Relaxed surfaces of Zn2V2O7 (C2/c)

Miller indices refer to the conventional cell with roughly a = 7.5 Å, b = 8.3 Å, c = 10.1 Å, beta = 111.6°. A slab's termination, or an adsorbate's site, needn't be the most stable one. Unless it was free, the lattice is the bulk crystal's, which may come from another functional.

A (11-1) slab (28 O, 8 V and 8 Zn atoms), relaxed in r2SCAN:
44
Lattice="5.6217 0 0 2.5961 9.8154 0 0 0 24.2649" pbc="T T F"
O 6.056 7.12 7.364
O 3.428 9.697 7.361
O 4.711 2.184 7.555
Zn 4.677 8.356 7.721
O 2.383 5.035 7.769
Zn 3.86 3.815 8.176
V 5.613 1.002 8.368
V 6.706 5.925 8.405
O 5.425 4.895 8.917
O 1.295 1.872 9.235
O 4.661 0.24 9.524
O 4.252 7.899 9.537
O 7.327 6.743 9.84
O 3.553 3.271 10.078
V 2.117 2.505 10.636
V 3.19 7.312 10.656
Zn 4.994 4.408 10.937
O 1.11 3.631 11.339
Zn 4.216 0.025 11.428
O 3.971 6.013 11.447
O 2.528 1.207 11.692
O 2.822 8.555 11.769
O 5.396 1.261 12.496
O 5.69 8.609 12.573
O 4.247 3.803 12.818
Zn 4.002 9.79 12.837
O 7.108 6.185 12.926
Zn 3.224 5.407 13.328
V 5.028 2.503 13.609
V 6.1 7.311 13.629
O 4.665 6.544 14.187
O 0.891 3.072 14.425
O 3.965 1.917 14.728
O 3.557 9.576 14.741
O 6.923 7.944 15.03
O 2.793 4.921 15.348
V 1.512 3.891 15.86
V 2.604 8.814 15.896
Zn 4.358 6 16.089
Zn 3.541 1.46 16.544
O 5.835 4.78 16.496
O 3.507 7.632 16.71
O 4.789 0.119 16.904
O 2.162 2.695 16.901

A (011) slab (56 O, 16 V and 16 Zn atoms), relaxed in r2SCAN with the first 40 atoms held:
88
Lattice="7.593 0 0 -3.7488 12.5326 0 0 0 27.5656" pbc="T T F"
O 3.45 1.659 11.423
Zn 1.39 5.741 11.612
O 1.575 7.734 11.639
O -0.937 9.008 11.789
V 5.014 8.368 11.911
Zn 0.532 12.333 11.899
V 6.888 2.008 12.018
O 2.487 4.158 12.029
O 1.455 10.47 12.199
O 6.138 0.503 12.258
O 5.106 6.815 12.427
V 0.705 8.966 12.439
V 2.579 2.605 12.545
Zn 3.312 11.173 12.558
O 0.937 1.966 12.668
O 6.018 3.239 12.817
Zn -1.39 5.232 12.845
O 4.143 9.314 13.034
O 0.467 5.675 13.498
O -0.565 12.116 13.522
O 0.613 8.647 14.044
O 3.33 2.555 14.068
O 3.498 11.448 14.532
Zn 5.186 2.998 14.721
O 5.372 4.991 14.748
O 2.859 6.264 14.898
V 1.217 5.625 15.02
Zn 4.329 9.589 15.008
O 6.284 1.415 15.138
V -0.657 11.797 15.127
O 5.252 7.727 15.308
O -1.407 10.292 15.367
O 1.309 4.072 15.536
V 4.501 6.222 15.547
Zn -0.484 8.43 15.667
V 2.627 12.394 15.654
O 0.985 11.755 15.777
O 2.221 0.496 15.926
Zn 2.407 2.488 15.953
O 0.347 6.571 16.143
O 0.828 11.308 7.348
O 3.255 5.243 7.353
O -0.101 4.328 8.442
V 1.366 11.056 8.809
O 3.129 11.316 8.786
V 3.229 4.805 8.868
O -0.888 6.996 8.888
O -1.76 10.447 8.941
O 1.399 0.694 9.004
Zn 0.716 2.662 9.025
O 2.623 3.114 8.999
Zn -0.834 8.83 9.189
O 1.102 9.336 9.255
V -1.001 5.379 9.393
Zn 3.219 1.308 9.5
O 4.914 4.847 9.452
V -2.866 11.612 9.464
O 2.307 6.022 9.748
Zn 2.427 7.98 9.842
O 0.557 12.234 9.86
O -0.61 2.306 10.389
O 4.235 8.447 10.402
O -0.428 5.287 11.017
O -3.006 11.532 11.122
O 3.054 9.231 16.443
O 4.225 2.943 16.549
O 4.406 5.924 17.177
O 3.405 12.316 17.163
Zn 1.369 0.25 17.723
O -0.509 8.529 17.706
O 1.489 2.208 17.818
O 6.476 3.383 18.113
Zn 0.578 6.922 18.065
V 2.914 9.151 18.102
V 4.797 2.851 18.172
O -1.054 11.427 18.311
Zn 0.882 11.932 18.376
Zn 3.08 5.568 18.541
O 1.174 5.116 18.566
O 2.398 7.536 18.561
O 1.808 10.316 18.625
O 4.685 1.234 18.678
V 0.567 3.425 18.698
O 4.512 9.446 18.78
V -1.318 9.707 18.757
O 3.897 3.902 19.124
O 0.542 2.987 20.213
O -0.78 9.455 20.217

A (111) slab (42 O, 12 V and 12 Zn atoms), relaxed in r2SCAN:
66
Lattice="5.6217 0 0 -2.0376 12.5807 0 0 0 28.6379" pbc="T T F"
O 1.432 11.206 7.51
O 0.177 4.889 8.155
O 3.555 3.451 8.671
V 0.92 11.067 8.997
Zn 2.809 1.876 9.205
V 4.581 4.752 9.161
O -0.043 9.674 9.172
O 2.265 0.089 9.507
O 3.958 6.418 9.463
Zn -0.609 8.026 9.86
O 2.391 10.841 10.056
O -0.318 4.227 10.729
O 1.774 2.292 10.82
Zn 2.558 6.781 10.843
O 3.496 8.472 11.134
Zn 1.329 0.366 11.301
O 0.734 7.516 11.302
O 2.315 4.971 11.372
V 1.172 3.756 11.485
V 3.105 10.131 11.455
O -1.072 11.012 11.793
O 5.174 0.955 12.002
O 2.048 10.208 12.739
O 2.684 0.184 12.816
V 0.311 7.397 12.998
O 0.785 3.488 13.115
V 4.086 1.053 13.244
O -0.717 6.115 13.209
Zn 0.268 10.776 13.263
O 3.623 2.679 13.554
O -0.396 8.826 13.643
Zn 4.681 4.309 13.933
O 1.788 7.067 13.898
O 4.822 0.38 14.74
Zn 1.929 3.138 14.704
O -0.654 11.201 14.995
O 2.987 4.768 15.084
O 1.705 1.331 15.429
V 2.524 6.393 15.394
Zn -1.318 9.251 15.375
O 0.203 3.959 15.523
V 0.677 0.049 15.639
O 3.925 7.263 15.822
O 2.524 9.819 15.899
O 1.435 6.492 16.636
O 0.022 9.016 16.845
V -0.184 3.69 17.153
V 1.467 9.896 17.183
O 4.295 2.476 17.266
Zn -0.341 7.081 17.337
O -1.784 12.511 17.336
O 1.077 11.556 17.504
Zn 4.052 0.666 17.795
O -0.786 5.154 17.818
O 1.306 3.22 17.909
O 2.181 9.186 18.581
Zn -0.441 12.002 18.778
O 4.345 7.358 19.13
O 2.652 1.028 19.175
Zn 3.801 5.571 19.432
V 2.028 2.695 19.477
O -1.007 10.353 19.466
V 3.653 8.96 19.641
O 3.055 3.996 19.967
O 0.811 2.557 20.483
O 3.14 8.822 21.128

A (001) slab (28 O, 8 V and 8 Zn atoms), relaxed in r2SCAN:
44
Lattice="5.6217 0 0 -0.494 5.6 0 0 0 32.9207" pbc="T T F"
Zn 2.073 1.324 8.097
O 0.263 1.647 8.08
O 3.387 2.611 8.091
O 2.082 5.148 8.439
V 4.754 2.416 9.05
O -0.18 3.959 9.572
V 1.392 4.71 9.909
O 4.384 1.498 10.459
O 2.409 3.68 10.738
O 1.559 0.565 10.784
Zn 2.675 1.994 11.626
Zn 5.476 0.784 11.962
O 0.954 2.253 12.787
O -0.38 4.665 12.86
O 3.771 1.252 13.068
V 0.593 3.634 13.723
O 2.097 4.492 14.134
V 3.325 0.457 14.529
O -0.176 3.132 15.178
O 2.218 1.366 15.366
O 4.717 0.211 15.491
Zn 0.479 1.455 16.237
Zn 4.649 4.145 16.684
O 0.411 5.389 17.429
O 2.91 4.234 17.555
O 5.304 2.467 17.743
V 1.803 5.143 18.391
O 3.031 1.108 18.787
V 4.535 1.966 19.197
O 1.357 4.348 19.853
O 5.508 0.935 20.061
O 4.174 3.347 20.134
Zn -0.348 4.816 20.958
Zn 2.453 3.606 21.295
O 3.568 5.035 22.137
O 2.719 1.92 22.183
O 0.744 4.102 22.462
V 3.736 0.89 23.012
O 5.308 1.641 23.349
V 0.373 3.184 23.871
O 3.045 0.452 24.482
O 1.741 2.989 24.83
O 4.865 3.953 24.84
Zn 3.055 4.275 24.823

A (11-1) slab (42 O, 12 V and 12 Zn atoms), relaxed in r2SCAN with the first 30 atoms held:
66
Lattice="5.6217 0 0 2.5961 9.8154 0 0 0 29.6262" pbc="T T F"
O 3.997 6.051 11.437
Zn 4.218 0.034 11.496
O 2.486 1.2 11.624
O 2.89 8.615 11.552
O 5.731 8.616 12.641
O 5.327 1.2 12.713
O 4.22 3.764 12.828
Zn 4 9.781 12.769
O 7.266 6.409 13.203
Zn 3.388 5.505 13.361
V 4.967 2.518 13.723
V 6.16 7.453 13.815
O 4.787 6.594 14.325
O 0.834 3.148 14.434
O 3.738 9.408 14.686
O 3.986 2.025 14.94
O 6.89 8.285 15.192
O 2.937 4.839 15.301
V 1.563 3.98 15.811
V 2.756 8.915 15.904
Zn 4.335 5.928 16.265
O 6.08 5.024 16.423
O 3.503 7.669 16.798
O 5.422 0.417 16.913
Zn 3.724 1.652 16.858
O 1.992 2.817 16.985
O 2.641 0.418 18.003
Zn 0.91 1.583 18.13
O 4.833 2.818 18.075
O 3.726 5.382 18.189
O 6.056 7.124 7.298
O 3.385 9.693 7.355
O 4.665 2.18 7.528
Zn 4.657 8.354 7.612
O 2.344 5.022 7.714
Zn 3.823 3.817 8.136
V 5.581 1.019 8.356
V 6.672 5.916 8.351
O 5.393 4.889 8.857
O 1.283 1.916 9.171
O 4.251 7.757 9.382
O 4.652 0.316 9.561
O 7.306 6.695 9.81
O 3.512 3.312 10.053
V 2.084 2.521 10.592
V 3.198 7.282 10.552
Zn 4.946 4.395 10.931
O 1.055 3.618 11.309
O 6.669 7.815 18.318
Zn 2.778 7.038 18.695
V 5.64 8.912 19.034
V 4.526 4.151 19.074
O 4.212 8.121 19.574
O 6.04 4.737 19.816
O 0.476 1.302 20.065
O 3.472 3.676 20.244
O 6.441 9.517 20.455
O 2.331 6.544 20.769
V 5.168 0.599 21.27
V 6.674 5.517 21.276
Zn 3.9 7.615 21.49
O 5.38 6.411 21.912
Zn 3.067 3.079 22.014
O 3.059 9.253 22.098
O 4.339 1.74 22.271
O 1.668 4.309 22.328

A (011) slab (84 O, 24 V and 24 Zn atoms), relaxed in r2SCAN with the first 44 atoms held:
132
Lattice="7.593 0 0 -3.7488 12.5326 0 0 0 33.7832" pbc="T T F"
O 0.613 8.647 14.044
O 3.33 2.555 14.068
O 3.498 11.448 14.532
Zn 5.186 2.998 14.721
O 5.372 4.991 14.748
O 2.859 6.264 14.898
V 1.217 5.625 15.02
Zn 4.329 9.589 15.008
O 6.284 1.415 15.138
V -0.657 11.797 15.127
O 5.252 7.727 15.308
O -1.407 10.292 15.367
O 1.309 4.072 15.536
V 4.501 6.222 15.547
Zn -0.484 8.43 15.667
V 2.627 12.394 15.654
O 0.985 11.755 15.777
O 2.221 0.496 15.926
Zn 2.407 2.488 15.953
O 0.347 6.571 16.143
O 4.263 2.932 16.606
O 3.231 9.372 16.631
O 4.41 5.904 17.153
O 3.377 12.344 17.177
O -0.299 8.705 17.641
Zn 1.39 0.255 17.83
O 1.575 2.248 17.857
O -0.937 3.521 18.007
V 5.014 2.882 18.129
Zn 0.532 6.846 18.116
V 3.139 9.054 18.236
O -1.261 11.204 18.247
O 1.455 4.983 18.417
O 2.389 7.549 18.475
O 5.106 1.329 18.645
V 0.705 3.479 18.656
Zn 3.312 5.687 18.776
V -1.17 9.651 18.763
O 4.781 9.012 18.885
O 2.269 10.285 19.035
Zn 2.454 12.278 19.062
O 4.143 3.828 19.251
O 0.467 0.189 19.715
O -0.565 6.629 19.739
O 0.825 11.251 7.323
O 3.264 5.191 7.371
O -0.113 4.267 8.47
O 3.128 11.271 8.744
V 1.367 11.012 8.782
V 3.23 4.761 8.886
O -0.892 6.957 8.901
O 1.392 0.663 8.972
Zn 0.719 2.617 9.045
O 2.635 3.069 9.016
O -1.776 10.406 8.965
Zn -0.842 8.792 9.334
O 1.095 9.298 9.251
V -1.004 5.345 9.409
V -2.88 11.584 9.444
Zn 3.208 1.261 9.505
O 4.907 4.817 9.486
O 2.287 5.979 9.754
Zn 2.343 7.923 9.838
O 0.579 12.216 9.823
O 4.14 8.404 10.419
O -0.528 2.236 10.493
O -0.422 5.267 11.028
O -3.038 11.532 11.103
O 3.361 1.52 11.468
Zn 1.426 5.673 11.615
O -0.918 8.879 11.568
O 1.611 7.668 11.729
V 4.953 8.317 11.887
Zn 0.548 12.283 11.863
O 2.423 4.054 11.953
V 6.874 1.953 12.111
O 1.479 10.422 12.102
O 6.091 0.45 12.34
O 5.042 6.753 12.425
V 0.696 8.928 12.416
V 2.523 2.522 12.576
Zn 3.331 11.17 12.568
O 0.889 1.891 12.848
O 5.972 3.23 12.835
Zn -1.392 5.216 12.828
O 4.175 9.327 13.048
O 0.458 5.673 13.489
O -0.539 12.074 13.494
O 0.586 3.202 20.289
O -0.41 9.603 20.294
O 3.465 5.949 20.735
O 2.908 0.852 20.935
O 1.668 12.046 20.948
Zn 1.44 10.06 20.955
V 1.274 0.221 21.207
Zn 4.309 4.106 21.216
O 5.298 2.294 21.443
V -0.648 6.348 21.367
O 2.598 8.523 21.358
V 4.516 0.79 21.673
O -1.431 4.854 21.681
O -2.375 11.222 21.83
Zn -0.501 2.993 21.92
V 2.687 6.959 21.896
O -1.563 7.608 22.054
O 0.966 6.397 22.215
Zn -1.379 9.603 22.168
O 0.436 1.223 22.315
O 3.085 3.744 22.68
O 0.47 10.009 22.755
O 4.325 0.507 23.291
O 3.501 6.871 23.364
Zn 5.298 7.353 23.945
O -0.532 3.06 23.96
O -2.24 9.297 24.029
Zn 0.588 1.482 24.278
V 2.927 3.692 24.339
O 2.734 10.459 24.297
Zn 0.89 6.484 24.45
V 1.051 9.931 24.374
O -1.047 5.978 24.532
Zn 3.077 0.127 24.738
O 2.404 2.08 24.811
O 1.824 4.869 24.818
O -2.588 12.207 24.768
O 0.94 8.319 24.882
V 4.41 10.515 24.897
O 4.513 4.005 25.039
V 6.274 4.264 25.001
O 0.16 11.009 25.313
O 4.377 10.085 26.412
O -0.777 4.025 26.461
